Relaxed structures: P6322 Ni3N(0001) on P63/mmc Ru(0001)

1 cell of Ni3N(0001) on 3 of Ru(0001), with [11-20] along [1-100]; the film is strained by +2.3% and +2.3% in the plane and −2.6% along its normal. The learned potential PET-MAD placed the film on the substrate, for up to three pairs of terminations. DFT then relaxed up to 6 Å on each side of the interface, with the rest of the substrate held and the rest of the film rigid, and the same atoms of each slab alone.

The interface (6 N, 18 Ni and 18 Ru atoms), relaxed in r2SCAN+rVV10:
42
Lattice="0 4.6751 0 -4.0487 -2.3375 0 0 0 38.4" pbc="T T F"
Ru -4.048 -0.78 7.372
Ru -2.698 1.557 7.372
Ru -1.349 3.895 7.372
Ru -2.699 -1.558 9.424
Ru -1.349 0.78 9.424
Ru 0 3.117 9.424
Ru -2.7 1.557 11.575
Ru -0.001 1.557 11.575
Ru -1.35 3.895 11.575
Ru -4.046 0.774 13.716
Ru -1.347 0.775 13.716
Ru -2.696 3.113 13.719
Ru -4.038 -0.782 15.844
Ru -2.698 1.556 15.847
Ru -1.343 3.885 15.844
Ru -4.041 0.773 17.93
Ru -1.343 0.775 17.9
Ru -2.694 3.111 17.941
Ni -4.039 -0.757 19.969
Ni -2.721 1.545 19.967
Ni -1.321 3.876 19.967
N -1.347 0.776 20.964
Ni -2.711 -0.004 21.998
Ni -4.036 2.323 21.995
Ni -1.345 2.348 21.996
N -2.698 3.115 23.036
Ni -2.717 1.548 24.056
Ni -0.003 1.57 24.052
Ni -1.333 3.888 24.051
N -1.351 0.777 25.079
Ni -2.716 0.011 26.112
Ni -1.333 2.346 26.11
Ni -0.004 4.656 26.111
N -2.702 -1.559 27.135
Ni -2.711 1.536 28.148
Ni -0.016 1.578 28.146
Ni -1.327 3.897 28.147
N -1.352 0.778 29.215
Ni -2.728 -0.017 30.214
Ni -4.024 2.325 30.214
Ni -1.349 2.367 30.214
N -2.7 3.114 31.039

The strained slab of P6322 Ni3N(0001) alone (6 N and 18 Ni atoms), relaxed in r2SCAN+rVV10:
24
Lattice="0 4.6751 0 -4.0487 -2.3375 0 0 0 24" pbc="T T F"
Ni -3.985 -0.725 6.507
Ni -2.773 1.567 6.497
Ni -1.315 3.814 6.508
N -1.347 0.777 7.236
Ni -2.696 0.013 8.464
Ni -1.342 2.324 8.462
Ni -0.006 4.661 8.461
N -2.697 3.117 9.464
Ni -2.715 1.543 10.507
Ni -0.005 1.57 10.503
Ni -1.329 3.889 10.501
N -1.35 0.776 11.525
Ni -2.715 0.01 12.558
Ni -1.332 2.345 12.556
Ni -0.003 4.655 12.557
N -2.7 3.115 13.581
Ni -2.709 1.535 14.594
Ni -0.015 1.577 14.592
Ni -1.326 3.896 14.593
N -1.351 0.777 15.662
Ni -2.726 -0.018 16.66
Ni -4.023 2.324 16.66
Ni -1.348 2.366 16.66
N -2.698 3.113 17.485

The interface (6 N, 18 Ni and 18 Ru atoms), relaxed in r2SCAN+rVV10:
42
Lattice="0 4.6751 0 -4.0487 -2.3375 0 0 0 36" pbc="T T F"
Ru -4.048 -0.78 6.532
Ru -2.698 1.557 6.532
Ru -1.349 3.895 6.532
Ru -2.699 -1.558 8.584
Ru -1.349 0.78 8.584
Ru 0 3.117 8.584
Ru -2.7 1.557 10.735
Ru -0.001 1.557 10.735
Ru -1.35 3.895 10.735
Ru -2.697 -1.551 12.869
Ru -1.341 0.771 12.868
Ru -0.008 3.108 12.869
Ru -2.696 1.555 14.942
Ru -4.047 -0.785 15.033
Ru -1.347 3.894 15.033
Ru -2.696 -1.524 17.106
Ru -1.309 0.759 17.104
Ru -0.021 3.084 17.105
N -2.697 1.556 18.326
Ni -2.716 -0.035 19.36
Ni -0.017 0.031 19.363
Ni -1.31 2.336 19.358
N -1.348 3.894 20.395
Ni -2.708 -1.561 21.41
Ni -4.042 0.767 21.409
Ni -1.338 0.788 21.41
N -2.698 1.554 22.446
Ni -4.047 -2.323 23.468
Ni -2.712 -0.011 23.47
Ni -1.337 2.328 23.47
N -1.347 3.895 24.497
Ni -2.711 -1.547 25.521
Ni -1.327 0.787 25.517
Ni 0 3.097 25.52
N -2.696 1.558 26.541
Ni -2.695 -0.006 27.556
Ni -0.001 0.003 27.555
Ni -1.34 2.336 27.556
N -1.345 3.893 28.734
Ni -2.772 -1.573 29.507
Ni -3.995 0.717 29.505
Ni -1.317 0.848 29.507

The strained slab of P6322 Ni3N(0001) alone (6 N and 18 Ni atoms), relaxed in r2SCAN+rVV10:
24
Lattice="0 4.6751 0 -4.0487 -2.3375 0 0 0 24" pbc="T T F"
N -2.693 1.557 6.528
Ni -2.701 0.026 7.347
Ni -4.021 2.324 7.344
Ni -1.365 2.32 7.344
N -1.347 3.894 8.356
Ni -2.715 -1.536 9.402
Ni -1.313 0.782 9.402
Ni -0.009 3.083 9.401
N -2.696 1.554 10.412
Ni -4.043 -2.332 11.444
Ni -2.712 -0.008 11.445
Ni -1.34 2.328 11.444
N -1.348 3.894 12.473
Ni -2.712 -1.547 13.497
Ni -1.328 0.786 13.494
Ni -0.001 3.096 13.496
N -2.697 1.557 14.518
Ni -2.696 -0.007 15.533
Ni -0.002 0.002 15.532
Ni -1.341 2.335 15.532
N -1.346 3.893 16.71
Ni -2.773 -1.574 17.483
Ni -3.996 0.716 17.481
Ni -1.318 0.848 17.484
